Relaxed structures from a DFT study of the etch step (*Ge)2(*GeCl)GeCl + NH3(g) → (*Ge)2(*GeCl)Ge(NH2) + HCl(g) (NH3 replacing Cl) on Ge(100)-(2×1), with one Cl on each dimer atom

They can include metastable forms, forms that only their symmetry keeps from distorting, and reference structures, such as a clean host or a free molecule. Many lattices were held, and may come from another functional. Learned potentials proposed many of the starting structures, and made any amorphous part.

A slab (8 Cl, 56 Ge, 19 H and 1 N atoms), relaxed in r2SCAN+rVV10 with the first 32 atoms held:
84
Lattice="11.3135 0 0 0 11.3135 0 0 0 27.5" pbc="T T F"
H 3.676 0.848 6.005
H 9.331 0.846 6
H 4.809 1.98 6.005
H 10.467 1.982 6
H 0.846 3.674 6
H 6.505 3.676 6.005
H 1.982 4.811 6
H 7.637 4.809 6.005
H 3.674 6.503 6
H 9.333 6.505 6.005
H 4.811 7.639 6
H 10.465 7.637 6.005
H 0.848 9.333 6.005
H 6.503 9.331 6
H 1.98 10.465 6.005
H 7.639 10.467 6
Ge 2.828 0 6.937
Ge 8.485 0 6.937
Ge 0 2.828 6.937
Ge 5.657 2.828 6.937
Ge 2.828 5.657 6.937
Ge 8.485 5.657 6.937
Ge 0 8.485 6.937
Ge 5.657 8.485 6.937
Ge 1.414 1.414 8.351
Ge 7.071 1.414 8.351
Ge 4.243 4.243 8.351
Ge 9.899 4.243 8.351
Ge 1.414 7.071 8.351
Ge 7.071 7.071 8.351
Ge 4.243 9.899 8.351
Ge 9.899 9.899 8.351
Ge 11.297 0.018 9.766
Ge 8.511 2.804 9.757
Ge 2.81 2.852 9.765
Ge 0.022 5.641 9.754
Ge 5.631 5.684 9.766
Ge 2.843 8.471 9.772
Ge 8.462 8.504 9.767
Ge 5.674 11.29 9.753
Ge 4.243 1.405 11.094
Ge 7.077 4.241 11.085
Ge 9.91 7.072 11.098
Ge 1.411 9.903 11.127
Ge 1.427 4.272 11.247
Ge 9.904 1.414 11.253
Ge 4.24 7.08 11.267
Ge 7.044 9.886 11.251
Ge 2.845 0.001 12.504
Ge 5.682 2.803 12.453
Ge 8.512 5.636 12.46
Ge 0.001 8.472 12.507
Ge 0.016 2.853 12.686
Ge 2.828 5.681 12.739
Ge 5.637 8.487 12.747
Ge 8.466 11.3 12.683
Ge 1.471 1.385 14.01
Ge 7.03 1.468 14.016
Ge 4.318 4.149 13.972
Ge 9.851 4.29 14.023
Ge 7.173 7.001 13.986
Ge 9.932 9.847 14.012
Ge 1.37 7.166 14.094
Ge 4.152 9.949 14.094
Ge 7.916 3.4 15.221
Ge 0.455 10.864 15.241
Ge 5.153 0.523 15.277
Ge 3.376 2.308 15.257
Ge 6.079 5.232 15.27
Ge 10.798 6.168 15.285
Ge 9.013 7.948 15.269
Ge 2.227 9.091 15.376
Cl 4.388 6.955 15.869
Cl 11.121 0.214 17.198
Cl 5.682 0.053 17.323
Cl 8.432 2.874 17.305
Cl 3.028 2.991 17.305
N 6.079 5.148 17.323
Cl 11.267 5.632 17.33
Cl 8.335 8.317 17.31
Cl 2.379 8.921 17.529
H 5.138 4.889 17.622
H 6.764 4.478 17.69
H 6.275 6.086 17.672

A slab (8 Cl, 56 Ge, 19 H and 1 N atoms), relaxed in r2SCAN+rVV10 with the first 32 atoms held:
84
Lattice="11.3135 0 0 0 11.3135 0 0 0 27.5" pbc="T T F"
H 3.676 0.848 6.005
H 9.331 0.846 6
H 4.809 1.98 6.005
H 10.467 1.982 6
H 0.846 3.674 6
H 6.505 3.676 6.005
H 1.982 4.811 6
H 7.637 4.809 6.005
H 3.674 6.503 6
H 9.333 6.505 6.005
H 4.811 7.639 6
H 10.465 7.637 6.005
H 0.848 9.333 6.005
H 6.503 9.331 6
H 1.98 10.465 6.005
H 7.639 10.467 6
Ge 2.828 0 6.937
Ge 8.485 0 6.937
Ge 0 2.828 6.937
Ge 5.657 2.828 6.937
Ge 2.828 5.657 6.937
Ge 8.485 5.657 6.937
Ge 0 8.485 6.937
Ge 5.657 8.485 6.937
Ge 1.414 1.414 8.351
Ge 7.071 1.414 8.351
Ge 4.243 4.243 8.351
Ge 9.899 4.243 8.351
Ge 1.414 7.071 8.351
Ge 7.071 7.071 8.351
Ge 4.243 9.899 8.351
Ge 9.899 9.899 8.351
Ge 11.301 0.014 9.763
Ge 2.812 2.845 9.765
Ge 8.504 2.815 9.765
Ge 0.01 5.645 9.759
Ge 5.642 5.673 9.76
Ge 2.845 8.474 9.766
Ge 8.468 8.5 9.765
Ge 5.675 11.289 9.756
Ge 4.239 1.395 11.101
Ge 7.105 4.277 11.113
Ge 9.888 7.063 11.116
Ge 1.428 9.914 11.123
Ge 9.896 1.406 11.243
Ge 1.408 4.25 11.237
Ge 4.26 7.088 11.242
Ge 7.05 9.881 11.245
Ge 5.686 2.814 12.433
Ge 8.408 5.762 12.545
Ge -0.001 8.488 12.475
Ge 2.861 11.298 12.531
Ge 11.301 2.839 12.686
Ge 2.82 5.69 12.674
Ge 5.637 8.501 12.747
Ge 8.473 11.288 12.688
Ge 4.283 4.162 13.925
Ge 1.451 1.367 14.003
Ge 6.995 1.438 14.008
Ge 9.825 4.333 13.959
Ge 1.359 7.15 14.028
Ge 9.939 9.822 14.019
Ge 7.039 7.126 14.249
Ge 4.179 9.927 14.152
Ge 3.347 2.326 15.222
Ge 7.982 3.32 15.206
Ge 6.187 5.04 15.153
Ge 5.123 0.547 15.315
Ge 10.819 6.142 15.257
Ge 9.074 7.946 15.349
Ge 2.227 9.036 15.34
Ge 0.471 10.832 15.256
Cl 5.579 8.222 16.207
N 5.692 5.272 17.083
Cl 11.239 0.179 17.244
H 5.533 6.291 17.199
Cl 8.346 3.039 17.345
Cl 2.984 3.074 17.257
H 4.845 4.745 17.317
Cl 0.038 5.521 17.261
Cl 5.643 0.305 17.396
Cl 8.856 8.447 17.44
Cl 2.394 8.547 17.439
H 6.452 4.954 17.688

A slab (8 Cl, 56 Ge, 19 H and 1 N atoms), relaxed in r2SCAN+rVV10 with the first 32 atoms held:
84
Lattice="11.3135 0 0 0 11.3135 0 0 0 27.5" pbc="T T F"
H 3.676 0.848 6.005
H 9.331 0.846 6
H 4.809 1.98 6.005
H 10.467 1.982 6
H 0.846 3.674 6
H 6.505 3.676 6.005
H 1.982 4.811 6
H 7.637 4.809 6.005
H 3.674 6.503 6
H 9.333 6.505 6.005
H 4.811 7.639 6
H 10.465 7.637 6.005
H 0.848 9.333 6.005
H 6.503 9.331 6
H 1.98 10.465 6.005
H 7.639 10.467 6
Ge 2.828 0 6.937
Ge 8.485 0 6.937
Ge 0 2.828 6.937
Ge 5.657 2.828 6.937
Ge 2.828 5.657 6.937
Ge 8.485 5.657 6.937
Ge 0 8.485 6.937
Ge 5.657 8.485 6.937
Ge 1.414 1.414 8.351
Ge 7.071 1.414 8.351
Ge 4.243 4.243 8.351
Ge 9.899 4.243 8.351
Ge 1.414 7.071 8.351
Ge 7.071 7.071 8.351
Ge 4.243 9.899 8.351
Ge 9.899 9.899 8.351
Ge 11.294 0.021 9.76
Ge 2.809 2.849 9.762
Ge 8.504 2.811 9.764
Ge 0.016 5.639 9.765
Ge 5.637 5.678 9.761
Ge 2.848 8.468 9.765
Ge 8.465 8.504 9.762
Ge 5.678 11.292 9.764
Ge 4.248 1.421 11.103
Ge 7.073 4.249 11.104
Ge 9.892 7.072 11.11
Ge 1.416 9.907 11.103
Ge 1.416 4.243 11.249
Ge 9.9 1.413 11.251
Ge 4.247 7.074 11.252
Ge 7.072 9.894 11.254
Ge 2.835 0.008 12.482
Ge 5.666 2.831 12.482
Ge 8.472 5.664 12.497
Ge 11.312 8.491 12.476
Ge 0.005 2.826 12.706
Ge 2.835 5.654 12.702
Ge 5.664 8.478 12.722
Ge 8.488 11.31 12.707
Ge 1.479 1.354 14.035
Ge 7.015 1.471 14.027
Ge 4.325 4.193 14.023
Ge 9.847 4.306 14.019
Ge 1.357 7.134 14.008
Ge 9.967 9.839 14.03
Ge 4.186 9.966 14.023
Ge 7.119 6.996 14.07
Ge 5.143 0.519 15.291
Ge 3.367 2.316 15.269
Ge 7.961 3.364 15.255
Ge 6.167 5.123 15.348
Ge 10.803 6.179 15.271
Ge 9.018 7.959 15.281
Ge 2.316 8.997 15.271
Ge 0.532 10.787 15.288
N 5.75 5.439 17.14
Cl 0.018 0.019 17.31
Cl 2.906 2.916 17.305
Cl 8.425 2.9 17.327
Cl 0.015 5.644 17.295
Cl 2.881 8.414 17.266
Cl 8.513 8.443 17.317
Cl 5.656 11.298 17.313
H 4.829 5.062 17.363
H 6.416 4.939 17.73
H 5.712 6.891 18.238
Cl 5.652 7.67 19.305

A slab (8 Cl, 56 Ge, 19 H and 1 N atoms), relaxed in r2SCAN+rVV10 with the first 32 atoms held:
84
Lattice="11.3135 0 0 0 11.3135 0 0 0 27.5" pbc="T T F"
H 3.676 0.848 6.005
H 9.331 0.846 6
H 4.809 1.98 6.005
H 10.467 1.982 6
H 0.846 3.674 6
H 6.505 3.676 6.005
H 1.982 4.811 6
H 7.637 4.809 6.005
H 3.674 6.503 6
H 9.333 6.505 6.005
H 4.811 7.639 6
H 10.465 7.637 6.005
H 0.848 9.333 6.005
H 6.503 9.331 6
H 1.98 10.465 6.005
H 7.639 10.467 6
Ge 2.828 0 6.937
Ge 8.485 0 6.937
Ge 0 2.828 6.937
Ge 5.657 2.828 6.937
Ge 2.828 5.657 6.937
Ge 8.485 5.657 6.937
Ge 0 8.485 6.937
Ge 5.657 8.485 6.937
Ge 1.414 1.414 8.351
Ge 7.071 1.414 8.351
Ge 4.243 4.243 8.351
Ge 9.899 4.243 8.351
Ge 1.414 7.071 8.351
Ge 7.071 7.071 8.351
Ge 4.243 9.899 8.351
Ge 9.899 9.899 8.351
Ge 11.293 0.024 9.761
Ge 8.504 2.814 9.766
Ge 2.803 2.85 9.761
Ge 0.017 5.636 9.763
Ge 5.642 5.676 9.764
Ge 2.854 8.464 9.761
Ge 8.469 8.497 9.767
Ge 5.68 11.286 9.759
Ge 4.243 1.412 11.086
Ge 7.076 4.249 11.114
Ge 9.898 7.063 11.115
Ge 1.419 9.903 11.089
Ge 9.897 1.419 11.255
Ge 1.405 4.243 11.257
Ge 4.248 7.067 11.255
Ge 7.075 9.89 11.255
Ge 2.831 0.002 12.469
Ge 5.652 2.82 12.463
Ge 8.489 5.654 12.52
Ge 0.011 8.491 12.466
Ge 8.484 -0.001 12.705
Ge 11.301 2.836 12.728
Ge 2.829 5.655 12.703
Ge 5.667 8.472 12.724
Ge 1.477 1.353 14.017
Ge 7.009 1.484 14.007
Ge 4.313 4.178 14.004
Ge 1.356 7.139 14.009
Ge 9.972 9.838 14.008
Ge 4.184 9.963 14.015
Ge 9.832 4.306 14.088
Ge 7.138 7.002 14.08
Ge 5.136 0.524 15.263
Ge 3.355 2.305 15.261
Ge 7.951 3.323 15.327
Ge 6.154 5.121 15.317
Ge 10.82 6.196 15.306
Ge 9.024 7.992 15.302
Ge 2.312 9.011 15.269
Ge 0.531 10.79 15.269
Cl 8.522 2.391 17.203
Cl 5.262 5.705 17.203
Cl 5.607 0.006 17.306
Cl 2.838 2.775 17.305
Cl 0.334 5.698 17.252
Cl 2.812 8.563 17.32
Cl 8.504 8.796 17.253
Cl 0.064 11.293 17.315
N 8.405 5.48 17.619
H 9.287 5.108 17.954
H 8.339 6.438 17.951
H 7.67 4.961 18.088

A slab (8 Cl, 56 Ge, 19 H and 1 N atoms), relaxed in r2SCAN+rVV10 with the first 32 atoms held:
84
Lattice="11.3135 0 0 0 11.3135 0 0 0 27.5" pbc="T T F"
H 3.676 0.848 6.005
H 9.331 0.846 6
H 4.809 1.98 6.005
H 10.467 1.982 6
H 0.846 3.674 6
H 6.505 3.676 6.005
H 1.982 4.811 6
H 7.637 4.809 6.005
H 3.674 6.503 6
H 9.333 6.505 6.005
H 4.811 7.639 6
H 10.465 7.637 6.005
H 0.848 9.333 6.005
H 6.503 9.331 6
H 1.98 10.465 6.005
H 7.639 10.467 6
Ge 2.828 0 6.937
Ge 8.485 0 6.937
Ge 0 2.828 6.937
Ge 5.657 2.828 6.937
Ge 2.828 5.657 6.937
Ge 8.485 5.657 6.937
Ge 0 8.485 6.937
Ge 5.657 8.485 6.937
Ge 1.414 1.414 8.351
Ge 7.071 1.414 8.351
Ge 4.243 4.243 8.351
Ge 9.899 4.243 8.351
Ge 1.414 7.071 8.351
Ge 7.071 7.071 8.351
Ge 4.243 9.899 8.351
Ge 9.899 9.899 8.351
Ge 11.288 0.022 9.76
Ge 2.815 2.846 9.767
Ge 8.501 2.81 9.766
Ge 0.026 5.636 9.76
Ge 5.638 5.67 9.765
Ge 2.851 8.46 9.761
Ge 8.463 8.513 9.762
Ge 5.676 11.298 9.765
Ge 4.251 1.419 11.119
Ge 7.066 4.235 11.117
Ge 9.905 7.078 11.086
Ge 1.413 9.899 11.086
Ge 9.893 1.415 11.255
Ge 1.422 4.242 11.253
Ge 4.245 7.065 11.255
Ge 7.066 9.907 11.258
Ge 5.665 2.822 12.53
Ge 8.492 5.671 12.46
Ge 0.004 8.487 12.468
Ge 2.819 11.308 12.467
Ge 8.476 0.011 12.729
Ge 11.31 2.834 12.702
Ge 2.84 5.647 12.724
Ge 5.653 8.487 12.707
Ge 1.47 1.348 14.009
Ge 9.827 4.313 14.004
Ge 7.135 7.007 14.006
Ge 1.35 7.132 14.015
Ge 9.962 9.836 14.015
Ge 4.169 9.962 14.01
Ge 7.014 1.477 14.102
Ge 4.31 4.175 14.082
Ge 5.116 0.491 15.312
Ge 3.322 2.289 15.304
Ge 7.99 3.372 15.327
Ge 6.192 5.162 15.311
Ge 10.787 6.182 15.265
Ge 9.006 7.963 15.265
Ge 2.299 9.005 15.271
Ge 0.519 10.788 15.27
Cl 8.936 2.87 17.215
Cl 5.635 6.019 17.221
Cl 2.531 2.822 17.256
Cl 0.007 5.726 17.307
Cl 2.761 8.48 17.313
Cl 8.531 8.486 17.306
Cl 5.59 10.95 17.251
Cl 0.013 11.261 17.315
N 5.852 2.809 17.622
H 6.384 2.015 17.963
H 4.905 2.708 17.977
H 6.237 3.636 18.066

A slab (7 Cl, 56 Ge, 18 H and 1 N atoms), relaxed in r2SCAN+rVV10 with the first 32 atoms held:
82
Lattice="11.3135 0 0 0 11.3135 0 0 0 27.5" pbc="T T F"
H 3.676 0.848 6.005
H 9.331 0.846 6
H 4.809 1.98 6.005
H 10.467 1.982 6
H 0.846 3.674 6
H 6.505 3.676 6.005
H 1.982 4.811 6
H 7.637 4.809 6.005
H 3.674 6.503 6
H 9.333 6.505 6.005
H 4.811 7.639 6
H 10.465 7.637 6.005
H 0.848 9.333 6.005
H 6.503 9.331 6
H 1.98 10.465 6.005
H 7.639 10.467 6
Ge 2.828 0 6.937
Ge 8.485 0 6.937
Ge 0 2.828 6.937
Ge 5.657 2.828 6.937
Ge 2.828 5.657 6.937
Ge 8.485 5.657 6.937
Ge 0 8.485 6.937
Ge 5.657 8.485 6.937
Ge 1.414 1.414 8.351
Ge 7.071 1.414 8.351
Ge 4.243 4.243 8.351
Ge 9.899 4.243 8.351
Ge 1.414 7.071 8.351
Ge 7.071 7.071 8.351
Ge 4.243 9.899 8.351
Ge 9.899 9.899 8.351
Ge 11.293 0.02 9.762
Ge 2.807 2.849 9.764
Ge 8.508 2.806 9.762
Ge 0.019 5.638 9.762
Ge 5.636 5.678 9.76
Ge 2.845 8.468 9.764
Ge 8.467 8.505 9.764
Ge 5.676 11.296 9.762
Ge 4.246 1.418 11.103
Ge 7.073 4.241 11.095
Ge 9.898 7.069 11.104
Ge 1.41 9.901 11.106
Ge 4.241 7.074 11.248
Ge 9.902 1.413 11.256
Ge 1.407 4.24 11.254
Ge 7.072 9.904 11.252
Ge 2.828 0.006 12.48
Ge 5.668 2.827 12.477
Ge 8.489 5.645 12.476
Ge 11.308 8.486 12.486
Ge 8.483 0.007 12.718
Ge 11.306 2.829 12.721
Ge 2.829 5.651 12.701
Ge 5.663 8.484 12.702
Ge 1.474 1.353 14.035
Ge 7.018 1.495 14.041
Ge 4.324 4.191 14.01
Ge 9.813 4.291 14.043
Ge 7.125 6.989 14.007
Ge 1.347 7.121 14.02
Ge 9.96 9.843 14.039
Ge 4.187 9.963 14.016
Ge 5.136 0.525 15.275
Ge 3.361 2.322 15.259
Ge 7.909 3.399 15.308
Ge 6.113 5.202 15.343
Ge 10.783 6.172 15.278
Ge 8.992 7.953 15.259
Ge 2.319 8.991 15.264
Ge 0.536 10.781 15.292
N 5.666 5.645 17.054
Cl 5.637 0.003 17.311
Cl 8.494 2.822 17.307
Cl 2.892 2.927 17.289
H 4.71 5.444 17.321
Cl 11.307 5.679 17.315
H 5.931 6.578 17.345
Cl 2.881 8.432 17.282
Cl 8.382 8.411 17.292
Cl 0.029 11.294 17.326

A slab (7 Cl, 56 Ge, 18 H and 1 N atoms), relaxed in r2SCAN+rVV10 with the first 32 atoms held:
82
Lattice="11.3135 0 0 0 11.3135 0 0 0 27.5" pbc="T T F"
H 3.676 0.848 6.005
H 9.331 0.846 6
H 4.809 1.98 6.005
H 10.467 1.982 6
H 0.846 3.674 6
H 6.505 3.676 6.005
H 1.982 4.811 6
H 7.637 4.809 6.005
H 3.674 6.503 6
H 9.333 6.505 6.005
H 4.811 7.639 6
H 10.465 7.637 6.005
H 0.848 9.333 6.005
H 6.503 9.331 6
H 1.98 10.465 6.005
H 7.639 10.467 6
Ge 2.828 0 6.937
Ge 8.485 0 6.937
Ge 0 2.828 6.937
Ge 5.657 2.828 6.937
Ge 2.828 5.657 6.937
Ge 8.485 5.657 6.937
Ge 0 8.485 6.937
Ge 5.657 8.485 6.937
Ge 1.414 1.414 8.351
Ge 7.071 1.414 8.351
Ge 4.243 4.243 8.351
Ge 9.899 4.243 8.351
Ge 1.414 7.071 8.351
Ge 7.071 7.071 8.351
Ge 4.243 9.899 8.351
Ge 9.899 9.899 8.351
Ge 11.293 0.02 9.761
Ge 2.81 2.847 9.763
Ge 8.503 2.809 9.763
Ge 0.022 5.635 9.763
Ge 5.637 5.677 9.761
Ge 2.846 8.466 9.764
Ge 8.467 8.504 9.762
Ge 5.677 11.295 9.763
Ge 4.245 1.417 11.106
Ge 7.069 4.242 11.102
Ge 9.898 7.068 11.101
Ge 1.41 9.9 11.103
Ge 9.899 1.413 11.252
Ge 1.415 4.24 11.255
Ge 4.244 7.072 11.25
Ge 7.075 9.901 11.251
Ge 2.827 0.002 12.479
Ge 5.657 2.833 12.489
Ge 8.482 5.656 12.478
Ge 11.307 8.485 12.481
Ge 8.486 0.004 12.717
Ge 11.312 2.824 12.713
Ge 2.84 5.647 12.708
Ge 5.667 8.481 12.703
Ge 1.479 1.349 14.031
Ge 7.013 1.485 14.036
Ge 4.324 4.193 14.045
Ge 9.831 4.301 14.024
Ge 7.114 6.982 14.026
Ge 1.352 7.123 14.011
Ge 9.963 9.84 14.04
Ge 4.194 9.966 14.013
Ge 5.133 0.529 15.284
Ge 3.348 2.316 15.283
Ge 7.948 3.374 15.288
Ge 10.79 6.178 15.272
Ge 8.993 7.95 15.261
Ge 2.325 8.991 15.256
Ge 0.536 10.781 15.292
Ge 6.159 5.14 15.363
N 5.674 5.394 17.11
H 4.897 6.038 17.225
Cl 2.789 2.827 17.304
Cl 8.499 2.849 17.315
Cl 0 5.668 17.305
Cl 2.912 8.392 17.26
Cl 8.428 8.396 17.308
Cl 0.016 11.275 17.328
Cl 5.656 11.304 17.308
H 6.442 5.702 17.698

A slab (7 Cl, 56 Ge, 18 H and 1 N atoms), relaxed in r2SCAN+rVV10 with the first 32 atoms held:
82
Lattice="11.3135 0 0 0 11.3135 0 0 0 27.5" pbc="T T F"
H 3.676 0.848 6.005
H 9.331 0.846 6
H 4.809 1.98 6.005
H 10.467 1.982 6
H 0.846 3.674 6
H 6.505 3.676 6.005
H 1.982 4.81 6
H 7.637 4.809 6.005
H 3.674 6.503 6
H 9.333 6.505 6.005
H 4.81 7.639 6
H 10.465 7.637 6.005
H 0.848 9.333 6.005
H 6.503 9.331 6
H 1.98 10.465 6.005
H 7.639 10.467 6
Ge 2.828 0 6.937
Ge 8.485 0 6.937
Ge 0 2.828 6.937
Ge 5.657 2.828 6.937
Ge 2.828 5.657 6.937
Ge 8.485 5.657 6.937
Ge 0 8.485 6.937
Ge 5.657 8.485 6.937
Ge 1.414 1.414 8.351
Ge 7.071 1.414 8.351
Ge 4.243 4.243 8.351
Ge 9.899 4.243 8.351
Ge 1.414 7.071 8.351
Ge 7.071 7.071 8.351
Ge 4.243 9.899 8.351
Ge 9.899 9.899 8.351
Ge 11.293 0.019 9.765
Ge 2.808 2.849 9.765
Ge 8.508 2.805 9.762
Ge 0.018 5.638 9.762
Ge 5.638 5.677 9.762
Ge 2.845 8.468 9.767
Ge 8.467 8.504 9.765
Ge 5.674 11.296 9.762
Ge 4.243 1.415 11.108
Ge 7.074 4.24 11.098
Ge 9.9 7.069 11.107
Ge 1.411 9.901 11.114
Ge 9.902 1.413 11.257
Ge 1.41 4.243 11.253
Ge 4.242 7.073 11.251
Ge 7.071 9.903 11.251
Ge 2.83 0.002 12.495
Ge 5.665 2.827 12.481
Ge 8.49 5.646 12.48
Ge 11.31 8.482 12.497
Ge 8.483 0.002 12.717
Ge 11.311 2.831 12.718
Ge 2.827 5.656 12.707
Ge 5.658 8.487 12.706
Ge 1.475 1.359 14.043
Ge 7.022 1.49 14.039
Ge 4.319 4.189 14.013
Ge 9.822 4.29 14.043
Ge 7.125 6.993 14.008
Ge 1.357 7.127 14.039
Ge 9.956 9.84 14.045
Ge 4.186 9.958 14.037
Ge 5.146 0.524 15.282
Ge 3.368 2.318 15.272
Ge 7.912 3.399 15.298
Ge 6.114 5.201 15.321
Ge 10.789 6.169 15.282
Ge 8.994 7.945 15.269
Ge 2.31 9.004 15.297
Ge 0.526 10.79 15.291
N 5.501 5.821 16.926
Cl -0.001 0.003 17.319
Cl 5.656 0.012 17.319
Cl 2.933 2.91 17.317
Cl 8.441 2.871 17.334
Cl 11.296 5.661 17.32
Cl 8.404 8.376 17.315
Cl 2.799 8.516 17.341
H 5.037 5.123 17.498
H 6.199 6.309 17.481

A slab (7 Cl, 56 Ge, 18 H and 1 N atoms), relaxed in r2SCAN+rVV10 with the first 32 atoms held:
82
Lattice="11.3135 0 0 0 11.3135 0 0 0 27.5" pbc="T T F"
H 3.676 0.848 6.005
H 9.331 0.846 6
H 4.809 1.98 6.005
H 10.467 1.982 6
H 0.846 3.674 6
H 6.505 3.676 6.005
H 1.982 4.811 6
H 7.637 4.809 6.005
H 3.674 6.503 6
H 9.333 6.505 6.005
H 4.811 7.639 6
H 10.465 7.637 6.005
H 0.848 9.333 6.005
H 6.503 9.331 6
H 1.98 10.465 6.005
H 7.639 10.467 6
Ge 2.828 0 6.937
Ge 8.485 0 6.937
Ge 0 2.828 6.937
Ge 5.657 2.828 6.937
Ge 2.828 5.657 6.937
Ge 8.485 5.657 6.937
Ge 0 8.485 6.937
Ge 5.657 8.485 6.937
Ge 1.414 1.414 8.351
Ge 7.071 1.414 8.351
Ge 4.243 4.243 8.351
Ge 9.899 4.243 8.351
Ge 1.414 7.071 8.351
Ge 7.071 7.071 8.351
Ge 4.243 9.899 8.351
Ge 9.899 9.899 8.351
Ge 11.293 0.02 9.763
Ge 2.809 2.847 9.766
Ge 8.507 2.807 9.761
Ge 0.02 5.637 9.761
Ge 5.636 5.678 9.761
Ge 2.844 8.47 9.765
Ge 8.467 8.504 9.765
Ge 5.676 11.294 9.761
Ge 4.245 1.412 11.105
Ge 7.072 4.24 11.095
Ge 9.901 7.068 11.106
Ge 1.411 9.902 11.111
Ge 4.241 7.075 11.249
Ge 9.9 1.413 11.254
Ge 1.412 4.243 11.252
Ge 7.071 9.902 11.251
Ge 2.83 0.001 12.491
Ge 5.665 2.825 12.476
Ge 8.489 5.645 12.477
Ge 11.31 8.484 12.491
Ge 8.482 0.004 12.713
Ge 11.31 2.831 12.713
Ge 2.827 5.658 12.705
Ge 5.659 8.487 12.707
Ge 1.471 1.356 14.036
Ge 7.02 1.49 14.036
Ge 4.32 4.19 14.005
Ge 9.826 4.292 14.038
Ge 7.126 6.991 14.006
Ge 1.356 7.132 14.034
Ge 9.957 9.843 14.038
Ge 4.184 9.957 14.035
Ge 5.14 0.527 15.276
Ge 3.363 2.319 15.261
Ge 7.919 3.395 15.294
Ge 6.119 5.192 15.316
Ge 10.789 6.173 15.277
Ge 8.994 7.949 15.263
Ge 2.31 9.005 15.296
Ge 0.525 10.79 15.288
N 5.496 5.806 16.92
Cl 5.651 0.02 17.313
Cl 11.311 0.005 17.314
Cl 2.918 2.907 17.304
Cl 8.45 2.873 17.331
Cl 11.297 5.662 17.314
Cl 8.399 8.386 17.305
Cl 2.8 8.514 17.339
H 4.985 5.114 17.459
H 6.196 6.252 17.504
